Relaxed structures: MgSbSe2I

Films of MgSbSe2I with (100) faces were cut to different thicknesses. Each has the bulk's composition, and bare surfaces. Indices refer to the conventional cell of the ordered crystal (C2/m). The in-plane lattice was held at the bulk's, and all atoms relaxed.

MgSbSe2I (C2/m), relaxed in HSE06:
{"group": "C2/m", "cell": {"a": 13.54, "b": 4.038, "c": 10.366, "beta": 91.66}, "sites": [["I", "4i", 0.1332, 0.5, 0.4245], ["Mg", "2a", 0, 0, 0], ["Mg", "2c", 0, 0, 0.5], ["Sb", "4i", 0.2013, 0.5, 0.8201], ["Se", "4i", 0.0736, 0, 0.7604], ["Se", "4i", 0.1379, 0.5, 0.0526]]}

The (100) surface of MgSbSe2I (C2/m), 6.6 Å film, relaxed in HSE06:
10
Lattice="4.0384 0 0 0 10.3652 0 0 0 18.5425" pbc="T T F"
Sb 0 1.837 6.845
I 0 5.662 7.351
Se 0 9.776 7.409
Se 2.019 2.402 8.506
Mg 2.019 4.997 9.271
Mg 2.019 10.179 9.271
Se 2.019 7.591 10.036
Se 0 0.218 11.134
I 0 4.331 11.192
Sb 0 8.156 11.698

The (100) surface of MgSbSe2I (C2/m), 6.6 Å film, relaxed in PBEsol:
10
Lattice="4.042 0 0 0 10.047 0 0 0 18.5425" pbc="T T F"
Sb 0 1.76 6.805
I 0 5.589 7.385
Se 0 9.385 7.43
Se 2.021 2.346 8.468
Mg 2.021 4.843 9.271
Mg 2.021 9.867 9.271
Se 2.021 7.341 10.075
Se 0 0.301 11.113
I 0 4.097 11.158
Sb 0 7.927 11.738

The (100) surface of MgSbSe2I (C2/m), 6.6 Å film, relaxed in r2SCAN:
10
Lattice="4.0578 0 0 0 10.3499 0 0 0 18.5425" pbc="T T F"
Sb 0 1.809 6.826
I 0 5.693 7.358
Se 0 9.735 7.416
Se 2.029 2.401 8.492
Mg 2.029 4.989 9.271
Mg 2.029 10.164 9.271
Se 2.029 7.578 10.05
Se 0 0.243 11.127
I 0 4.286 11.184
Sb 0 8.169 11.717

The (100) surface of MgSbSe2I (C2/m), 13.2 Å film, relaxed in HSE06:
20
Lattice="4.0384 0 0 0 10.3652 0 0 0 25.1565" pbc="T T F"
Sb 0 1.858 6.77
I 0 5.765 7.214
Se 0 9.786 7.382
Se 2.019 2.458 8.411
Mg 2.019 5.201 9.125
Mg 2.019 10.146 9.14
Se 2.019 7.722 10.211
I 0 4.259 10.942
Se 0 0.334 11.111
Sb 0 8.265 11.973
Sb 2.019 1.542 13.183
Se 2.019 9.473 14.045
I 2.019 5.548 14.214
Se 0 2.085 14.946
Mg 0 4.606 16.031
Mg 0 10.027 16.017
Se 0 7.349 16.745
Se 2.019 0.022 17.774
I 2.019 4.042 17.942
Sb 2.019 7.949 18.387

The (100) surface of MgSbSe2I (C2/m), 13.2 Å film, relaxed in PBEsol:
20
Lattice="4.042 0 0 0 10.047 0 0 0 25.1565" pbc="T T F"
Sb 0 1.823 6.891
I 0 5.567 7.311
Se 0 9.394 7.431
Se 2.021 2.366 8.572
Mg 2.021 5.021 9.217
Mg 2.021 9.736 9.161
Se 2.021 7.413 10.344
Se 0 0.326 11.141
I 0 4.021 11.051
Sb 0 7.953 12.147
Sb 2.021 1.553 13.009
Se 2.021 9.18 14.016
I 2.021 5.485 14.105
Se 0 2.093 14.812
Mg 0 4.485 15.939
Mg 0 9.817 15.995
Se 0 7.14 16.584
Se 2.021 0.112 17.725
I 2.021 3.939 17.846
Sb 2.021 7.683 18.265

The (100) surface of MgSbSe2I (C2/m), 13.2 Å film, relaxed in r2SCAN:
20
Lattice="4.0578 0 0 0 10.3499 0 0 0 25.1565" pbc="T T F"
Sb 0 1.837 6.767
I 0 5.774 7.223
Se 0 9.746 7.386
Se 2.029 2.45 8.418
Mg 2.029 5.186 9.128
Mg 2.029 10.118 9.138
Se 2.029 7.696 10.213
I 0 4.235 10.956
Se 0 0.337 11.103
Sb 0 8.245 11.99
Sb 2.029 1.548 13.166
Se 2.029 9.456 14.053
I 2.029 5.557 14.201
Se 0 2.097 14.943
Mg 0 4.607 16.028
Mg 0 10.025 16.018
Se 0 7.343 16.738
Se 2.029 0.046 17.771
I 2.029 4.018 17.934
Sb 2.029 7.956 18.39

The (100) surface of MgSbSe2I (C2/m), 19.8 Å film, relaxed in HSE06:
30
Lattice="4.0384 0 0 0 10.3652 0 0 0 31.7704" pbc="T T F"
Sb 0 1.829 6.682
I 0 5.77 7.134
Se 0 9.766 7.323
Se 2.019 2.449 8.315
Mg 2.019 5.181 9.035
Mg 2.019 10.151 9.087
Se 2.019 7.708 10.139
I 0 4.241 10.846
Se 0 0.332 11.04
Sb 0 8.263 11.886
Sb 2.019 1.57 13.154
Se 2.019 9.498 14.02
I 2.019 5.62 14.067
Se 0 2.13 14.896
Mg 0 4.811 15.885
Mg 0 9.993 15.885
Se 0 7.491 16.874
I 2.019 4.001 17.703
Se 2.019 0.123 17.75
Sb 2.019 8.051 18.616
Sb 0 1.358 19.885
Se 0 9.29 20.731
I 0 5.38 20.924
Se 2.019 1.913 21.631
Mg 2.019 4.44 22.736
Mg 2.019 9.835 22.683
Se 2.019 7.172 23.455
Se 0 10.22 24.447
I 0 3.851 24.636
Sb 0 7.793 25.089

The (100) surface of MgSbSe2I (C2/m), 19.8 Å film, relaxed in PBEsol:
30
Lattice="4.042 0 0 0 10.047 0 0 0 31.7704" pbc="T T F"
Sb 0 1.802 6.868
I 0 5.59 7.297
Se 0 9.39 7.463
Se 2.021 2.378 8.537
Mg 2.021 5.015 9.191
Mg 2.021 9.775 9.197
Se 2.021 7.414 10.325
I 0 4.004 11.014
Se 0 0.338 11.164
Sb 0 7.945 12.109
Sb 2.021 1.577 13.096
I 2.021 5.468 14.045
Se 2.021 9.171 14.04
Se 0 2.099 14.895
Mg 0 4.663 15.885
Mg 0 9.686 15.885
Se 0 7.227 16.876
Se 2.021 0.154 17.73
I 2.021 3.858 17.725
Sb 2.021 7.749 18.675
Sb 0 1.38 19.661
Se 0 8.988 20.606
I 0 5.322 20.756
Se 2.021 1.912 21.445
Mg 2.021 4.311 22.579
Mg 2.021 9.598 22.573
Se 2.021 6.948 23.233
Se 0 9.983 24.307
I 0 3.735 24.474
Sb 0 7.523 24.902

The (100) surface of MgSbSe2I (C2/m), 19.8 Å film, relaxed in r2SCAN:
30
Lattice="4.0578 0 0 0 10.3499 0 0 0 31.7704" pbc="T T F"
Sb 0 1.811 6.678
I 0 5.781 7.142
Se 0 9.732 7.327
Se 2.029 2.445 8.321
Mg 2.029 5.168 9.037
Mg 2.029 10.129 9.087
Se 2.029 7.685 10.137
I 0 4.219 10.86
Se 0 0.337 11.032
Sb 0 8.244 11.896
Sb 2.029 1.576 13.144
Se 2.029 9.477 14.026
I 2.029 5.616 14.06
Se 0 2.136 14.902
Mg 0 4.803 15.885
Mg 0 9.978 15.885
Se 0 7.471 16.868
Se 2.029 0.13 17.744
I 2.029 3.991 17.71
Sb 2.029 8.031 18.627
Sb 0 1.363 19.874
Se 0 9.27 20.738
I 0 5.388 20.91
Se 2.029 1.922 21.633
Mg 2.029 4.439 22.733
Mg 2.029 9.827 22.683
Se 2.029 7.162 23.449
Se 0 10.225 24.443
I 0 3.826 24.629
Sb 0 7.796 25.092
